Relaxed point defects in P2S3 (P21/c)

Each is one defect in a periodic cell, named by the atoms that it adds and removes. Nearby atoms may have rearranged, and its site needn't be the most stable one. Unless it was free, the lattice is the bulk crystal's, which may come from another functional.

Sn in place of one P atom (P31S48Sn, charge -1), loosely relaxed in r2SCAN+rVV10:
80
Lattice="-4.3182 0 -11.1581 0 -11.9927 0 -13.9834 0 0.1037" pbc="T T T"
S -8.644 -4.374 -10.735
S -15.786 -4.274 -10.703
P -13.342 -11.314 -10.494
P -6.365 -11.247 -10.527
S -4.395 -10.59 -10.061
S -11.442 -10.474 -10.043
S -4.829 -4.798 -9.873
S -11.734 -4.686 -9.902
P -6.466 -1.349 -9.543
P -13.231 -1.362 -9.4
P -9.761 -5.054 -9.336
P -16.804 -5.027 -9.26
S -14.631 -10.22 -9.22
S -7.578 -10.111 -9.225
S -9.473 -7.089 -8.876
S -16.392 -7.042 -8.796
S -4.507 -1.52 -8.749
S -11.282 -1.334 -8.595
P -13.151 -5.374 -8.439
P -3.854 -11.582 -8.283
P -6.157 -5.536 -8.349
P -10.825 -11.316 -8.226
S -12.666 -7.365 -8.001
S -5.543 -7.487 -7.898
S -7.65 -1.013 -7.816
S -14.484 -1.06 -7.719
S -9.359 -4.195 -7.455
P -7.2 -11.003 -7.352
S -16.379 -4.13 -7.408
P -14.203 -11.007 -7.315
P -10.718 -7.341 -7.184
P -3.574 -7.34 -7.154
S -5.199 -10.813 -6.795
S -12.232 -10.629 -6.749
S -12.571 -4.468 -6.636
S -5.563 -4.547 -6.594
P -10.65 -5.258 -6.169
P -3.595 -5.239 -6.175
S -15.315 -10.288 -5.929
S -8.24 -10.236 -5.934
S -3.067 -1.853 -5.185
S -10.039 -1.742 -5.107
P -14.728 -6.722 -4.853
P -7.652 -6.714 -4.894
S -12.759 -7.448 -4.492
S -5.746 -7.521 -4.401
S -13.107 -1.27 -4.288
S -6.07 -1.318 -4.215
P -14.687 -4.626 -3.863
P -7.592 -4.631 -3.877
P -4.048 -0.938 -3.77
P -11.121 -1.009 -3.701
S -3.638 -10.944 -3.578
S -8.97 -7.779 -3.642
S -1.923 -7.819 -3.601
S -10.746 -10.988 -3.236
S -12.699 -4.526 -3.158
S -5.657 -4.621 -3.033
P -14.515 -0.548 -2.825
P -12.106 -6.488 -2.742
P -7.433 -0.619 -2.695
P -5.189 -6.618 -2.587
S -13.937 -10.573 -2.361
S -7.143 -10.601 -2.404
S -8.877 -4.884 -2.214
S -1.844 -4.918 -2.209
S -3.603 -1.816 -1.894
P -8.603 -6.921 -1.755
P -1.429 -6.928 -1.751
S -10.749 -1.884 -1.823
P -11.992 -10.695 -1.551
Sn -4.842 -10.277 -1.418
S -13.4 -7.221 -1.189
S -6.647 -7.284 -1.147
S -13.97 -1.501 -1.026
S -6.752 -1.538 -0.915
P -12.024 -0.792 -0.549
P -4.806 -0.784 -0.503
S -9.733 -7.62 -0.365
S -2.412 -7.636 -0.267

Sn in place of one P atom (P31S48Sn, charge +1), loosely relaxed in r2SCAN+rVV10:
80
Lattice="-4.3182 0 -11.1581 0 -11.9927 0 -13.9834 0 0.1037" pbc="T T T"
P -13.188 -11.292 -10.715
S -8.708 -4.307 -10.746
S -15.642 -4.244 -10.629
P -6.06 -11.112 -10.339
S -11.331 -10.525 -10.012
S -4.172 -10.3 -9.954
S -11.774 -4.751 -9.867
S -4.731 -4.7 -9.891
P -13.283 -1.405 -9.757
S -14.54 -10.203 -9.482
P -9.775 -5.034 -9.324
P -6.156 -1.251 -9.298
P -16.728 -5 -9.234
S -7.463 -10.088 -9.126
S -9.394 -7.052 -8.866
S -16.398 -7.036 -8.805
S -11.443 -1.492 -8.721
S -4.268 -1.64 -8.533
P -13.144 -5.469 -8.369
P -6.13 -5.387 -8.407
P -10.931 -11.522 -8.208
S -14.635 -1.166 -8.097
S -5.611 -7.372 -7.991
S -12.572 -7.44 -7.941
Sn -3.749 -11.377 -7.787
P -14.27 -11.167 -7.682
S -7.44 -0.972 -7.622
S -9.376 -4.161 -7.454
S -16.311 -4.188 -7.332
P -7.269 -10.91 -7.198
P -10.614 -7.345 -7.159
P -3.657 -7.323 -7.217
S -12.46 -10.796 -6.787
S -12.566 -4.534 -6.581
S -5.537 -4.484 -6.604
S -15.68 -10.457 -6.425
S -5.437 -10.432 -6.321
P -3.612 -5.267 -6.156
P -10.613 -5.261 -6.143
S -8.573 -10.229 -5.962
S -10.144 -1.677 -5.268
S -2.993 -1.66 -5.153
P -14.657 -6.737 -4.861
P -7.655 -6.704 -4.892
S -12.712 -7.487 -4.436
S -5.7 -7.415 -4.443
S -6.042 -1.27 -4.279
S -13.195 -1.327 -4.234
P -7.675 -4.622 -3.868
P -14.641 -4.668 -3.813
P -11.178 -0.984 -3.805
S -1.917 -7.85 -3.679
P -4.066 -0.96 -3.702
S -8.891 -7.819 -3.594
S -10.826 -10.947 -3.38
S -3.665 -10.946 -3.243
S -5.719 -4.514 -3.082
S -12.676 -4.601 -3.049
P -7.45 -0.502 -2.851
P -14.491 -0.632 -2.659
P -12.126 -6.58 -2.632
P -5.137 -6.479 -2.649
S -6.862 -10.53 -2.409
S -13.966 -10.628 -2.305
S -1.869 -4.993 -2.216
S -8.887 -4.934 -2.159
S -10.665 -1.836 -1.955
P -1.502 -7.02 -1.782
S -3.687 -1.845 -1.833
P -8.499 -6.953 -1.721
P -11.966 -10.656 -1.623
P -4.928 -10.639 -1.565
S -6.507 -7.232 -1.169
S -13.493 -7.314 -1.139
S -6.899 -1.46 -1.05
S -13.802 -1.51 -0.882
P -11.85 -0.739 -0.596
P -4.955 -0.739 -0.555
S -2.586 -7.75 -0.377
S -9.577 -7.682 -0.305

Sn in place of one P atom (P31S48Sn, charge -3), loosely relaxed in r2SCAN+rVV10:
80
Lattice="-4.3182 0 -11.1581 0 -11.9927 0 -13.9834 0 0.1037" pbc="T T T"
S -8.642 -4.395 -10.751
P -13.333 -11.345 -10.472
P -6.359 -11.278 -10.512
S -15.795 -4.138 -10.487
S -4.391 -10.6 -10.069
S -11.433 -10.508 -10.001
S -11.73 -4.722 -9.922
S -4.842 -4.83 -9.777
P -6.433 -1.375 -9.503
P -13.236 -1.411 -9.414
P -9.755 -5.091 -9.35
S -14.626 -10.263 -9.196
S -7.544 -10.124 -9.201
P -16.848 -4.988 -9.103
S -9.479 -7.122 -8.917
S -16.353 -7.018 -8.75
S -4.463 -1.542 -8.75
S -11.292 -1.398 -8.59
P -13.134 -5.434 -8.449
P -3.828 -11.595 -8.3
P -10.83 -11.387 -8.194
P -6.248 -5.502 -8.196
S -12.643 -7.423 -8.03
S -5.471 -7.48 -7.783
S -7.592 -1.019 -7.764
S -14.502 -1.139 -7.735
S -9.364 -4.255 -7.471
P -14.211 -11.091 -7.3
P -7.144 -11.006 -7.329
P -10.708 -7.403 -7.176
S -16.463 -4.174 -7.199
P -3.498 -7.424 -7.109
S -5.139 -10.825 -6.788
S -12.241 -10.706 -6.728
S -12.556 -4.543 -6.65
S -5.879 -4.385 -6.578
P -10.649 -5.351 -6.165
S -15.313 -10.395 -5.9
S -8.179 -10.237 -5.909
P -3.219 -5.561 -5.855
P -15.116 -6.393 -5.232
S -3.175 -1.731 -5.167
S -10.065 -1.737 -5.099
P -7.643 -6.651 -4.953
S -12.416 -7.631 -4.6
S -5.744 -7.456 -4.433
S -13.139 -1.241 -4.289
S -6.149 -1.203 -4.169
P -7.61 -4.585 -3.961
P -14.773 -4.537 -3.99
S -1.843 -7.78 -3.874
S -8.948 -7.736 -3.669
P -11.153 -1 -3.698
P -4.12 -0.835 -3.728
S -3.706 -10.845 -3.486
S -12.778 -4.536 -3.357
S -10.773 -10.981 -3.249
S -5.685 -4.543 -3.093
P -12.013 -6.517 -2.98
P -14.553 -0.516 -2.838
P -5.197 -6.526 -2.641
P -7.515 -0.539 -2.644
S -13.973 -10.544 -2.376
S -7.212 -10.531 -2.301
S -1.879 -4.931 -2.326
S -8.881 -4.847 -2.25
P -1.387 -6.956 -1.981
S -3.687 -1.789 -1.886
P -8.601 -6.875 -1.798
S -10.813 -1.886 -1.821
P -12.027 -10.671 -1.572
S -13.377 -7.18 -1.38
Sn -4.896 -10.25 -1.282
S -6.637 -7.201 -1.18
S -14.017 -1.478 -1.042
S -6.844 -1.534 -0.898
P -12.073 -0.765 -0.558
S -2.395 -7.752 -0.539
P -4.889 -0.809 -0.461
S -9.72 -7.592 -0.401

Sn in place of one P atom (P31S48Sn, charge -2, atomic moments summing to 0.6 μB), loosely relaxed in r2SCAN+rVV10:
80
Lattice="-4.3182 0 -11.1581 0 -11.9927 0 -13.9834 0 0.1037" pbc="T T T"
S -8.544 -4.382 -10.705
S -15.838 -4.185 -10.58
P -13.332 -11.338 -10.481
P -6.353 -11.274 -10.523
S -4.383 -10.61 -10.063
S -11.437 -10.49 -10.011
S -11.656 -4.662 -9.943
S -4.866 -4.839 -9.785
P -6.432 -1.374 -9.528
P -13.236 -1.391 -9.397
P -9.699 -5.058 -9.333
S -14.627 -10.25 -9.212
S -7.548 -10.139 -9.204
P -16.849 -5.015 -9.165
S -9.448 -7.096 -8.894
S -16.382 -7.045 -8.791
S -4.467 -1.544 -8.758
S -11.296 -1.364 -8.567
P -13.122 -5.369 -8.533
P -3.822 -11.604 -8.293
P -10.833 -11.349 -8.194
P -6.177 -5.538 -8.194
S -12.656 -7.368 -8.118
S -5.512 -7.524 -7.816
S -7.596 -1.029 -7.789
S -14.504 -1.105 -7.724
S -9.362 -4.231 -7.43
P -14.227 -11.054 -7.306
P -7.138 -11.02 -7.334
S -16.398 -4.179 -7.287
P -10.74 -7.367 -7.223
P -3.53 -7.422 -7.14
S -5.136 -10.839 -6.779
S -12.257 -10.664 -6.742
S -12.595 -4.496 -6.7
S -5.626 -4.544 -6.517
P -10.697 -5.308 -6.184
P -3.346 -5.473 -5.989
S -15.336 -10.345 -5.916
S -8.166 -10.25 -5.909
S -3.157 -1.79 -5.156
P -15.001 -6.478 -5.099
S -10.049 -1.724 -5.094
P -7.594 -6.691 -4.928
S -12.677 -7.472 -4.644
S -5.704 -7.498 -4.374
S -13.128 -1.237 -4.301
S -6.139 -1.246 -4.161
P -7.581 -4.619 -3.915
P -14.735 -4.546 -3.947
S -1.915 -7.772 -3.782
S -8.948 -7.757 -3.702
P -11.145 -0.985 -3.7
P -4.113 -0.88 -3.726
S -3.695 -10.889 -3.509
S -12.733 -4.498 -3.311
S -10.769 -10.966 -3.237
P -12.088 -6.495 -2.972
S -5.675 -4.598 -3.003
P -14.55 -0.516 -2.851
P -7.523 -0.573 -2.651
P -5.206 -6.59 -2.548
S -13.977 -10.544 -2.379
S -7.21 -10.564 -2.329
S -8.915 -4.871 -2.271
S -1.855 -4.907 -2.28
P -1.392 -6.932 -1.914
S -3.682 -1.802 -1.868
P -8.651 -6.903 -1.808
S -10.799 -1.86 -1.819
P -12.033 -10.665 -1.565
S -13.368 -7.177 -1.356
Sn -4.89 -10.262 -1.323
S -6.708 -7.263 -1.15
S -14.019 -1.475 -1.053
S -6.836 -1.535 -0.894
P -12.078 -0.76 -0.559
S -2.367 -7.712 -0.45
P -4.887 -0.805 -0.454
S -9.814 -7.604 -0.442

Sn in place of one P atom (P31S48Sn, atomic moments summing to 0.7 μB), loosely relaxed in r2SCAN+rVV10:
80
Lattice="-4.3182 0 -11.1581 0 -11.9927 0 -13.9834 0 0.1037" pbc="T T T"
S -8.717 -4.289 -10.755
S -15.702 -4.334 -10.699
P -13.278 -11.282 -10.513
P -6.198 -11.143 -10.446
S -11.34 -10.524 -10.052
S -4.306 -10.378 -10.107
S -4.786 -4.819 -9.959
S -11.775 -4.711 -9.865
P -13.258 -1.37 -9.486
P -6.32 -1.294 -9.442
P -16.778 -5.066 -9.288
P -9.78 -5.015 -9.329
S -14.512 -10.185 -9.194
S -7.537 -10.09 -9.186
S -9.436 -7.043 -8.879
S -16.393 -7.08 -8.806
S -4.423 -1.704 -8.758
S -11.298 -1.459 -8.701
P -6.148 -5.514 -8.453
P -13.145 -5.408 -8.359
P -10.74 -11.48 -8.286
Sn -3.615 -11.506 -7.957
S -5.587 -7.476 -7.991
S -12.607 -7.388 -7.928
S -14.442 -1.073 -7.747
S -7.519 -0.978 -7.706
S -9.344 -4.151 -7.458
S -16.378 -4.187 -7.413
P -14.054 -11.037 -7.333
P -7.242 -10.925 -7.261
P -3.637 -7.36 -7.206
P -10.642 -7.315 -7.161
S -12.093 -10.737 -6.751
S -5.594 -4.555 -6.665
S -12.541 -4.476 -6.577
S -5.386 -10.529 -6.489
P -3.645 -5.265 -6.208
P -10.597 -5.235 -6.151
S -15.19 -10.279 -5.953
S -8.518 -10.234 -5.976
S -3.137 -1.657 -5.25
S -10.005 -1.731 -5.076
P -7.689 -6.756 -4.917
P -14.685 -6.704 -4.878
S -5.73 -7.456 -4.462
S -12.748 -7.473 -4.45
S -13.081 -1.303 -4.261
S -6.179 -1.244 -4.286
P -7.709 -4.66 -3.926
P -14.65 -4.641 -3.82
P -4.182 -0.947 -3.787
S -1.962 -7.814 -3.706
P -11.101 -0.988 -3.683
S -8.918 -7.855 -3.602
S -3.765 -10.937 -3.321
S -10.776 -10.951 -3.243
S -5.751 -4.52 -3.151
S -12.691 -4.59 -3.039
P -14.491 -0.592 -2.798
P -7.516 -0.502 -2.773
P -5.161 -6.479 -2.695
P -12.169 -6.581 -2.637
S -13.976 -10.598 -2.387
S -6.92 -10.529 -2.369
S -1.888 -4.954 -2.227
S -8.907 -4.949 -2.201
S -3.719 -1.831 -1.94
P -1.549 -6.99 -1.808
S -10.729 -1.83 -1.792
P -8.511 -6.968 -1.741
P -12.031 -10.652 -1.562
P -4.955 -10.64 -1.593
S -13.547 -7.322 -1.162
S -6.512 -7.22 -1.193
S -13.942 -1.49 -0.982
S -6.882 -1.455 -1.011
P -4.923 -0.738 -0.591
P -12.012 -0.729 -0.52
S -2.64 -7.725 -0.412
S -9.564 -7.719 -0.32

Sn in place of one P atom (P31S48Sn, charge +2, atomic moments summing to 0.6 μB), loosely relaxed in r2SCAN+rVV10:
80
Lattice="-4.3182 0 -11.1581 0 -11.9927 0 -13.9834 0 0.1037" pbc="T T T"
S -15.759 -4.265 -10.704
S -8.624 -4.218 -10.628
P -13.437 -11.182 -10.476
P -6.31 -11.205 -10.534
S -4.37 -10.513 -10.08
S -11.507 -10.316 -10.033
S -4.834 -4.75 -9.895
S -11.735 -4.614 -9.847
P -6.364 -1.329 -9.601
P -13.283 -1.27 -9.467
P -16.805 -5.006 -9.274
S -7.56 -10.112 -9.218
P -9.769 -4.953 -9.25
S -14.66 -10.141 -9.122
S -9.438 -6.995 -8.856
S -16.393 -7.021 -8.84
S -4.426 -1.483 -8.783
S -11.292 -1.27 -8.741
P -6.153 -5.501 -8.372
P -13.138 -5.336 -8.369
P -3.847 -11.521 -8.303
P -10.815 -11.279 -8.275
S -5.564 -7.469 -7.956
S -12.643 -7.334 -7.978
S -7.636 -1.076 -7.916
S -14.46 -1.058 -7.728
P -7.235 -11.087 -7.36
S -16.381 -4.14 -7.399
S -9.371 -4.142 -7.358
P -14.178 -11.021 -7.262
P -3.588 -7.354 -7.219
P -10.692 -7.31 -7.18
S -5.243 -10.797 -6.83
S -12.185 -10.628 -6.761
S -5.563 -4.565 -6.586
S -12.572 -4.458 -6.546
P -3.594 -5.274 -6.187
P -10.651 -5.256 -6.097
S -8.313 -10.38 -5.944
S -15.26 -10.348 -5.827
S -3.043 -1.65 -5.203
S -9.946 -1.708 -5.038
P -7.614 -6.844 -4.872
P -14.702 -6.747 -4.852
S -12.757 -7.485 -4.419
S -5.629 -7.482 -4.417
S -6.225 -1.455 -4.408
S -13.041 -1.246 -4.283
P -7.685 -4.753 -3.878
P -14.691 -4.671 -3.809
P -4.242 -1.06 -3.844
S -1.963 -7.876 -3.661
P -11.068 -0.957 -3.664
S -8.815 -7.985 -3.554
S -4.312 -10.88 -3.487
S -10.707 -10.925 -3.219
S -5.737 -4.581 -3.062
S -6.328 -10.565 -2.97
S -12.735 -4.585 -3.026
P -7.391 -0.482 -2.963
P -14.428 -0.488 -2.817
P -12.18 -6.567 -2.619
P -5.112 -6.523 -2.617
S -13.887 -10.513 -2.356
S -8.896 -5.057 -2.173
S -1.926 -4.996 -2.202
S -3.742 -1.873 -1.987
P -1.542 -7.014 -1.798
S -10.691 -1.826 -1.79
P -8.491 -7.058 -1.698
P -11.948 -10.632 -1.528
S -13.547 -7.299 -1.118
S -6.476 -7.27 -1.117
S -6.984 -1.43 -1.103
S -13.919 -1.459 -1.023
Sn -4.821 -10.331 -0.664
P -5.005 -1.083 -0.495
P -11.979 -0.729 -0.522
S -2.618 -7.766 -0.36
S -9.58 -7.776 -0.293

Sn in place of one P atom (P31S48Sn, charge +1), relaxed in HSE06:
80
Lattice="-4.3182 0 -11.1581 0 -11.9927 0 -13.9834 0 0.1037" pbc="T T T"
P -13.184 -11.296 -10.719
S -8.719 -4.29 -10.711
S -15.654 -4.237 -10.595
P -6.05 -11.124 -10.318
S -11.352 -10.535 -10.005
S -4.164 -10.298 -9.967
S -4.734 -4.672 -9.866
S -11.774 -4.739 -9.842
P -13.261 -1.389 -9.78
S -14.554 -10.207 -9.516
P -9.787 -5.016 -9.298
P -6.124 -1.234 -9.298
P -16.744 -4.986 -9.208
S -7.42 -10.074 -9.115
S -9.413 -7.02 -8.861
S -16.416 -7.007 -8.804
S -11.455 -1.469 -8.714
S -4.235 -1.577 -8.513
P -13.131 -5.462 -8.365
P -6.113 -5.368 -8.396
P -10.975 -11.507 -8.196
S -14.646 -1.167 -8.166
S -5.6 -7.344 -7.985
S -12.564 -7.421 -7.944
Sn -3.764 -11.331 -7.815
P -14.3 -11.189 -7.741
S -7.399 -0.945 -7.637
S -9.392 -4.149 -7.444
S -16.323 -4.186 -7.325
P -7.236 -10.902 -7.206
P -10.622 -7.317 -7.162
P -3.658 -7.295 -7.218
S -12.517 -10.817 -6.819
S -12.559 -4.544 -6.579
S -5.525 -4.488 -6.594
S -15.708 -10.506 -6.474
S -5.417 -10.424 -6.329
P -10.62 -5.26 -6.151
P -3.614 -5.267 -6.157
S -8.555 -10.24 -5.99
S -10.167 -1.676 -5.249
S -3.002 -1.667 -5.111
P -14.654 -6.741 -4.855
P -7.653 -6.704 -4.88
S -12.723 -7.483 -4.439
S -5.71 -7.405 -4.444
S -6.048 -1.269 -4.254
S -13.196 -1.336 -4.198
P -7.67 -4.65 -3.863
P -14.64 -4.697 -3.819
P -11.188 -0.989 -3.785
S -1.902 -7.863 -3.684
P -4.079 -0.968 -3.678
S -8.872 -7.833 -3.595
S -10.838 -10.969 -3.383
S -3.682 -10.969 -3.23
S -12.692 -4.623 -3.052
S -5.73 -4.537 -3.078
P -7.434 -0.512 -2.831
P -5.148 -6.491 -2.652
P -12.14 -6.589 -2.64
P -14.472 -0.637 -2.637
S -6.852 -10.55 -2.394
S -13.951 -10.642 -2.298
S -8.874 -4.965 -2.164
S -1.859 -5.016 -2.226
S -10.673 -1.842 -1.954
P -1.498 -7.027 -1.808
S -3.699 -1.854 -1.83
P -8.484 -6.966 -1.741
P -11.963 -10.677 -1.63
P -4.931 -10.661 -1.56
S -13.5 -7.317 -1.166
S -6.504 -7.242 -1.188
S -6.883 -1.446 -1.034
S -13.777 -1.496 -0.866
P -11.836 -0.732 -0.606
P -4.949 -0.737 -0.564
S -2.58 -7.756 -0.41
S -9.561 -7.693 -0.332

Sn in place of one P atom (P31S48Sn, atomic moments summing to 0.7 μB), loosely relaxed in HSE06:
80
Lattice="-4.3182 0 -11.1581 0 -11.9927 0 -13.9834 0 0.1037" pbc="T T T"
S -15.715 -4.331 -10.672
S -8.725 -4.293 -10.726
P -13.261 -11.289 -10.511
P -6.185 -11.15 -10.418
S -4.28 -10.399 -10.114
S -11.349 -10.528 -10.047
S -4.785 -4.819 -9.934
S -11.775 -4.702 -9.838
P -13.252 -1.348 -9.493
P -6.296 -1.256 -9.425
P -16.79 -5.055 -9.265
P -9.791 -5.007 -9.308
S -14.499 -10.186 -9.215
S -7.495 -10.083 -9.161
S -9.443 -7.016 -8.873
S -16.406 -7.052 -8.802
S -4.415 -1.682 -8.732
S -11.322 -1.425 -8.686
P -6.138 -5.513 -8.448
P -13.135 -5.404 -8.354
P -10.766 -11.456 -8.273
Sn -3.591 -11.484 -7.967
S -5.575 -7.461 -7.98
S -12.59 -7.37 -7.935
S -14.446 -1.05 -7.776
S -7.5 -0.951 -7.715
S -9.37 -4.147 -7.454
P -14.065 -11.037 -7.369
S -16.4 -4.176 -7.411
P -7.225 -10.921 -7.263
P -10.642 -7.296 -7.165
P -3.637 -7.339 -7.209
S -12.119 -10.724 -6.775
S -5.581 -4.563 -6.672
S -12.537 -4.49 -6.575
S -5.374 -10.525 -6.488
P -3.65 -5.274 -6.219
P -10.607 -5.238 -6.158
S -15.235 -10.328 -6.005
S -8.539 -10.249 -6.027
S -3.141 -1.636 -5.237
S -10.019 -1.724 -5.051
P -7.676 -6.75 -4.908
P -14.679 -6.703 -4.869
S -12.756 -7.461 -4.451
S -5.732 -7.445 -4.468
S -6.165 -1.242 -4.272
S -13.09 -1.317 -4.234
P -7.708 -4.685 -3.919
P -14.646 -4.665 -3.824
P -4.177 -0.948 -3.77
S -1.943 -7.818 -3.706
P -11.122 -0.998 -3.666
S -8.888 -7.864 -3.606
S -3.775 -10.95 -3.316
S -10.791 -10.977 -3.243
S -5.766 -4.548 -3.148
S -12.704 -4.61 -3.043
P -14.479 -0.595 -2.786
P -7.501 -0.518 -2.779
P -5.173 -6.491 -2.697
P -12.178 -6.585 -2.644
S -13.956 -10.614 -2.394
S -6.909 -10.561 -2.358
S -8.901 -4.98 -2.208
S -1.874 -4.979 -2.237
S -3.739 -1.84 -1.933
P -8.501 -6.976 -1.76
P -1.535 -6.996 -1.829
S -10.755 -1.836 -1.793
P -12.034 -10.671 -1.563
P -4.958 -10.665 -1.597
S -13.544 -7.319 -1.185
S -6.517 -7.224 -1.214
S -13.93 -1.476 -0.977
S -6.888 -1.449 -1.01
P -4.941 -0.738 -0.605
P -12.017 -0.719 -0.531
S -2.628 -7.722 -0.438
S -9.561 -7.705 -0.342

Sn in place of one P atom (P31S48Sn, charge -1), loosely relaxed in HSE06:
80
Lattice="-4.3182 0 -11.1581 0 -11.9927 0 -13.9834 0 0.1037" pbc="T T T"
S -15.727 -4.369 -10.689
S -8.749 -4.319 -10.741
P -13.233 -11.269 -10.457
P -6.337 -11.223 -10.508
S -4.429 -10.457 -10.235
S -11.276 -10.564 -10.097
S -4.806 -4.823 -9.945
S -11.786 -4.722 -9.83
P -6.376 -1.287 -9.467
P -13.23 -1.324 -9.434
P -16.815 -5.074 -9.281
P -9.799 -5.018 -9.305
S -7.584 -10.111 -9.226
S -14.382 -10.148 -9.108
S -16.439 -7.073 -8.817
S -9.445 -7.019 -8.846
S -4.468 -1.604 -8.789
S -11.257 -1.452 -8.75
P -6.156 -5.515 -8.46
P -10.607 -11.503 -8.355
P -13.14 -5.41 -8.338
Sn -3.502 -11.407 -8.065
S -5.61 -7.47 -7.999
S -12.583 -7.366 -7.894
S -14.331 -0.998 -7.671
S -7.553 -0.944 -7.742
S -9.371 -4.13 -7.464
S -16.421 -4.192 -7.431
P -13.88 -10.989 -7.258
P -7.268 -10.905 -7.303
P -3.67 -7.364 -7.224
P -10.634 -7.279 -7.128
S -11.878 -10.746 -6.81
S -5.593 -4.571 -6.683
S -5.438 -10.508 -6.574
S -12.541 -4.468 -6.573
P -3.666 -5.292 -6.238
P -10.607 -5.204 -6.156
S -8.637 -10.23 -6.099
S -14.853 -10.219 -5.798
S -3.174 -1.695 -5.239
P -7.685 -6.789 -4.919
P -14.671 -6.695 -4.869
S -10.001 -1.761 -4.941
S -5.739 -7.472 -4.473
S -12.749 -7.444 -4.429
S -6.202 -1.247 -4.296
S -13.072 -1.324 -4.225
P -7.719 -4.712 -3.95
P -14.651 -4.651 -3.833
P -4.21 -0.978 -3.793
S -1.946 -7.801 -3.711
S -8.894 -7.893 -3.606
P -11.128 -1.002 -3.588
S -3.794 -10.978 -3.354
S -10.817 -10.978 -3.172
S -5.779 -4.558 -3.177
S -12.717 -4.583 -3.035
P -14.495 -0.599 -2.811
P -7.514 -0.508 -2.79
P -5.182 -6.497 -2.714
P -12.19 -6.556 -2.625
S -14 -10.616 -2.41
S -6.907 -10.555 -2.381
S -1.888 -4.957 -2.251
S -8.909 -4.99 -2.233
S -3.772 -1.849 -1.947
P -8.508 -6.984 -1.772
P -1.553 -6.974 -1.834
S -10.806 -1.818 -1.7
P -4.952 -10.67 -1.624
P -12.11 -10.673 -1.515
S -13.564 -7.299 -1.18
S -6.522 -7.221 -1.224
S -14.003 -1.486 -0.992
S -6.902 -1.442 -1.028
P -4.952 -0.73 -0.614
P -12.119 -0.705 -0.468
S -2.648 -7.7 -0.449
S -9.56 -7.707 -0.345

Sn in place of one P atom (P31S48Sn, charge -2, atomic moments summing to 0.5 μB), relaxed in HSE06:
80
Lattice="-4.3182 0 -11.1581 0 -11.9927 0 -13.9834 0 0.1037" pbc="T T T"
S -15.636 -4.4 -10.629
S -8.806 -4.221 -10.591
P -13.214 -11.272 -10.467
P -6.336 -11.221 -10.52
S -4.443 -10.425 -10.255
S -11.255 -10.581 -10.098
S -4.743 -4.812 -9.98
S -11.818 -4.766 -9.673
P -13.229 -1.338 -9.455
P -6.334 -1.304 -9.514
S -7.591 -10.129 -9.232
P -16.773 -5.091 -9.25
P -9.828 -5.003 -9.168
S -14.347 -10.136 -9.119
S -16.438 -7.092 -8.774
S -9.407 -7.019 -8.805
S -4.422 -1.588 -8.832
S -11.256 -1.482 -8.773
P -6.143 -5.492 -8.531
P -10.597 -11.542 -8.363
Sn -3.486 -11.374 -8.096
S -5.635 -7.453 -8.058
P -13.135 -5.448 -8.113
S -12.507 -7.433 -7.765
S -7.516 -0.991 -7.789
S -14.326 -0.997 -7.692
S -16.431 -4.22 -7.391
P -13.857 -10.996 -7.275
P -7.244 -10.954 -7.321
S -9.36 -4.178 -7.303
P -3.724 -7.367 -7.207
P -10.536 -7.371 -7.063
S -11.855 -10.782 -6.812
S -5.635 -4.549 -6.743
S -5.419 -10.525 -6.612
S -12.56 -4.504 -6.417
P -3.738 -5.301 -6.226
S -8.599 -10.336 -6.076
P -10.324 -5.451 -5.925
S -14.829 -10.227 -5.814
S -3.19 -1.673 -5.245
P -7.953 -6.537 -5.144
P -14.596 -6.677 -4.885
S -10.034 -1.746 -4.945
S -5.768 -7.434 -4.632
S -12.703 -7.451 -4.37
S -6.22 -1.207 -4.324
S -13.092 -1.318 -4.219
P -7.798 -4.597 -4.014
P -14.608 -4.641 -3.854
S -8.927 -7.812 -3.77
S -1.932 -7.775 -3.763
P -4.229 -0.953 -3.803
P -11.147 -0.98 -3.591
S -3.804 -10.958 -3.358
S -5.835 -4.501 -3.3
S -10.854 -10.95 -3.182
S -12.706 -4.588 -2.974
P -5.199 -6.479 -2.937
P -14.513 -0.591 -2.808
P -7.526 -0.465 -2.816
P -12.205 -6.562 -2.554
S -14.031 -10.604 -2.414
S -6.922 -10.513 -2.399
S -8.939 -4.963 -2.279
S -1.899 -4.942 -2.298
S -3.802 -1.836 -1.961
P -8.494 -6.975 -1.908
P -1.599 -6.959 -1.874
S -10.828 -1.79 -1.698
P -4.971 -10.644 -1.632
P -12.138 -10.641 -1.522
S -6.508 -7.183 -1.381
S -13.631 -7.305 -1.157
S -6.933 -1.421 -1.058
S -14.017 -1.471 -0.986
P -4.984 -0.712 -0.634
S -9.52 -7.785 -0.5
S -2.743 -7.67 -0.518
P -12.136 -0.67 -0.47
